Relaxed structures: Ag(001) on BaSO4(100) (baryte structure)

The metal film is strained to fit the substrate, and the learned potential PET-MAD placed it. DFT then relaxed the substrate's upper half and the film's two nearest planes, with the rest of the film rigid.

The substrate's slab alone (8 Ba, 32 O and 8 S atoms), relaxed in r2SCAN+rVV10:
48
Lattice="5.4079 7.1258 0 -5.4079 7.1258 0 0 0 28.9922" pbc="T T F"
O -4.054 6.646 5.5
O 1.354 6.646 5.5
S -4.054 5.876 6.717
S 1.354 5.876 6.717
O -2.865 4.976 6.865
O 0.164 4.978 6.866
O 2.543 4.976 6.865
O 0.164 12.103 6.866
Ba 1.353 2.591 7.662
Ba 1.353 9.717 7.662
O -4.053 6.825 7.903
O 1.355 6.825 7.903
O -1.352 3.179 8.774
Ba -1.351 5.976 8.832
Ba 4.057 5.976 8.832
O -1.352 10.305 8.774
O -0.148 1.333 9.748
O 1.352 4.3 9.707
O -2.555 8.459 9.748
O -0.149 8.459 9.748
O 2.852 8.459 9.748
O 1.352 11.425 9.707
S -1.352 2.202 9.893
S -1.352 9.328 9.893
S 1.341 4.889 11.053
S 1.363 12.014 11.053
O -1.352 2.884 11.187
O -2.834 5.735 11.226
O 0.13 5.736 11.226
O 2.547 5.736 11.236
O -1.351 9.995 11.194
O 0.157 12.862 11.236
O 1.331 3.88 12.147
Ba -4.022 8.241 12.087
Ba 1.316 8.24 12.089
O 1.373 11.006 12.148
O 4.058 7.469 12.791
O -1.349 7.418 13.023
Ba -1.355 4.455 13.281
Ba -1.352 11.684 13.306
O -0.158 1.998 14.105
S 4.056 8.229 14.097
O 2.87 9.14 14.095
O -2.536 9.274 14.063
O -0.16 9.254 14.085
S -1.355 8.364 14.217
O 4.045 7.247 15.169
O -1.373 7.582 15.427

The substrate's slab alone (8 Ba, 32 O and 8 S atoms), relaxed in r2SCAN+rVV10:
48
Lattice="5.4079 7.1258 0 -5.4079 7.1258 0 0 0 28.9922" pbc="T T F"
O -4.054 6.646 5.5
O 1.354 6.646 5.5
S -4.054 5.876 6.717
S 1.354 5.876 6.717
O -2.865 4.976 6.865
O 0.164 4.978 6.866
O 2.543 4.976 6.865
O 0.164 12.103 6.866
Ba 1.353 2.591 7.662
Ba 1.353 9.717 7.662
O -4.053 6.825 7.903
O 1.355 6.825 7.903
O -1.352 3.179 8.774
Ba -1.351 5.976 8.832
Ba 4.057 5.976 8.832
O -1.352 10.305 8.774
O -0.148 1.333 9.748
O 1.352 4.3 9.707
O -2.555 8.459 9.748
O -0.149 8.459 9.748
O 2.852 8.459 9.748
O 1.352 11.425 9.707
S -1.352 2.202 9.893
S -1.352 9.328 9.893
S 1.349 4.899 11.05
S 1.349 12.024 11.05
O -1.352 2.874 11.192
O -2.853 5.749 11.225
O 0.14 5.745 11.223
O 2.555 5.749 11.225
O -1.352 10 11.192
O 0.14 12.871 11.223
O 1.35 3.894 12.147
Ba -4.058 8.254 12.1
Ba 1.35 8.254 12.1
O 1.35 11.02 12.147
O -1.353 7.434 12.981
O 4.054 7.434 12.981
Ba -1.355 4.516 13.284
Ba -1.355 11.642 13.284
O -0.165 2.123 14.076
O -2.544 9.248 14.076
O -0.165 9.248 14.076
O 2.864 9.248 14.076
S -1.354 8.346 14.194
S 4.054 8.346 14.194
O -1.354 7.532 15.384
O 4.054 7.532 15.384

The strained film alone (36 Ag atoms), relaxed in r2SCAN+rVV10:
36
Lattice="5.4079 7.1258 0 -5.4079 7.1258 0 0 0 28.9922" pbc="T T F"
Ag -0.171 2.387 17.674
Ag -2.575 3.97 17.674
Ag 1.632 4.762 17.674
Ag -0.772 6.346 17.674
Ag 3.434 7.137 17.674
Ag -3.175 7.929 17.674
Ag 1.031 8.721 17.674
Ag -1.373 10.304 17.674
Ag 0.43 12.68 17.674
Ag 0.13 0.408 19.644
Ag 1.933 2.783 19.644
Ag -0.471 4.367 19.644
Ag 3.735 5.159 19.644
Ag -2.874 5.95 19.644
Ag 1.332 6.742 19.644
Ag -1.072 8.326 19.644
Ag 3.135 9.117 19.644
Ag 0.731 10.701 19.644
Ag -0.168 2.389 21.665
Ag -2.572 3.973 21.665
Ag 1.634 4.764 21.665
Ag -0.769 6.348 21.665
Ag 3.437 7.14 21.665
Ag -3.173 7.931 21.665
Ag 1.034 8.723 21.665
Ag -1.37 10.307 21.665
Ag 0.433 12.682 21.665
Ag 0.132 0.41 23.703
Ag 1.935 2.785 23.703
Ag -0.469 4.369 23.703
Ag 3.737 5.16 23.703
Ag -2.872 5.952 23.703
Ag 1.334 6.744 23.703
Ag -1.07 8.327 23.703
Ag 3.137 9.119 23.703
Ag 0.733 10.703 23.703
